Relaxed surfaces of YCu3Al4O12 (Im-3)

Miller indices refer to the conventional cell with roughly a = 7.1 Å. A slab's termination, or an adsorbate's site, needn't be the most stable one. Unless it was free, the lattice is the bulk crystal's, which may come from another functional.

A (310) slab (20 Al, 15 Cu, 60 O and 5 Y atoms), relaxed in r2SCAN with the first 36 atoms held:
100
Lattice="7.1083 0 0 -3.5542 11.2392 0 0 0 26.5392" pbc="T T F"
O -1.237 5.181 11.213
O 1.237 5.181 11.213
O 0 2.83 11.411
O -1.387 10.164 11.413
O 1.387 10.164 11.413
O 3.554 6.544 11.509
Cu 0 1.124 12.146
Cu 3.554 1.124 12.146
Al -1.777 6.744 12.146
Al 1.777 6.744 12.146
O 0 6.943 12.782
O 2.168 3.323 12.879
O 4.941 3.323 12.879
O 3.554 10.657 12.88
O -2.318 8.306 13.078
O 2.318 8.306 13.078
Y 0 4.496 13.27
Cu 3.554 4.496 13.27
Al -1.777 10.115 13.27
Al 1.777 10.115 13.27
O 2.318 0.685 13.461
O 4.791 0.685 13.461
O 2.168 5.669 13.661
O 4.941 5.669 13.661
O 0 9.574 13.659
O 0 2.048 13.757
Al 1.777 2.248 14.394
Al 5.331 2.248 14.394
Cu 0 7.867 14.394
Cu 3.554 7.867 14.394
O 3.554 2.447 15.03
O 0 6.161 15.128
O -2.168 10.066 15.126
O 2.168 10.066 15.126
O 1.237 3.81 15.326
O 5.872 3.81 15.326
O 3.171 3.853 7.2
Al 1.892 4.512 8.014
O -0.001 8.027 8.077
O 5.731 1.06 8.339
O 1.413 1.156 8.366
Cu 0.011 9.75 8.464
Y 3.811 2.301 8.575
O 1.343 6.016 8.593
Cu -0.033 2.198 8.706
O -1.511 5.971 8.777
Al -1.671 7.792 8.847
O -1.81 9.644 8.753
O 1.843 9.61 8.766
Al 1.694 7.777 8.862
O 3.579 7.516 9.028
O 3.573 0.087 9.244
O 5.748 3.33 9.172
O 1.251 3.443 9.198
Al 5.366 0.036 9.825
Al 1.777 0.094 9.799
Cu 3.866 5.772 9.795
Cu -0.061 5.542 9.889
O 3.595 3.957 10.39
O 0.015 0.071 10.476
O -1.377 7.827 10.671
O 1.374 7.8 10.658
O 4.83 1.549 10.884
O 2.303 1.591 10.866
Al 5.335 3.336 10.976
Al 1.805 3.377 10.993
Cu 0 8.99 11.094
Y 3.565 8.998 11.107
Al 1.797 5.621 15.531
Cu -3.554 11.237 15.476
Y 0.01 11.228 15.521
Al -1.762 5.658 15.561
O -2.287 7.44 15.656
O 2.319 7.397 15.692
O 1.374 1.181 15.884
O 5.734 1.154 15.865
O 0.003 8.822 16.013
O 3.611 5.045 16.175
Cu -0.056 3.413 16.644
Al -1.912 9.029 16.627
Al 1.94 8.982 16.657
Cu 3.901 3.218 16.763
O 1.305 5.682 17.372
O -1.368 5.767 17.399
O 3.573 8.956 17.351
O 3.603 1.564 17.524
O -1.291 10.621 17.597
O 1.323 10.572 17.591
Al 1.609 1.147 17.692
Al 5.5 1.114 17.696
O 5.621 2.985 17.766
Cu -0.026 6.876 17.815
O 1.338 2.987 17.936
Y 3.768 6.757 17.893
O -0.003 0.8 18.302
O -1.261 8.136 18.268
O 1.237 8.133 18.275
Cu 0.006 9.524 18.279
Al 1.915 4.497 18.489
O 3.134 5.249 19.325
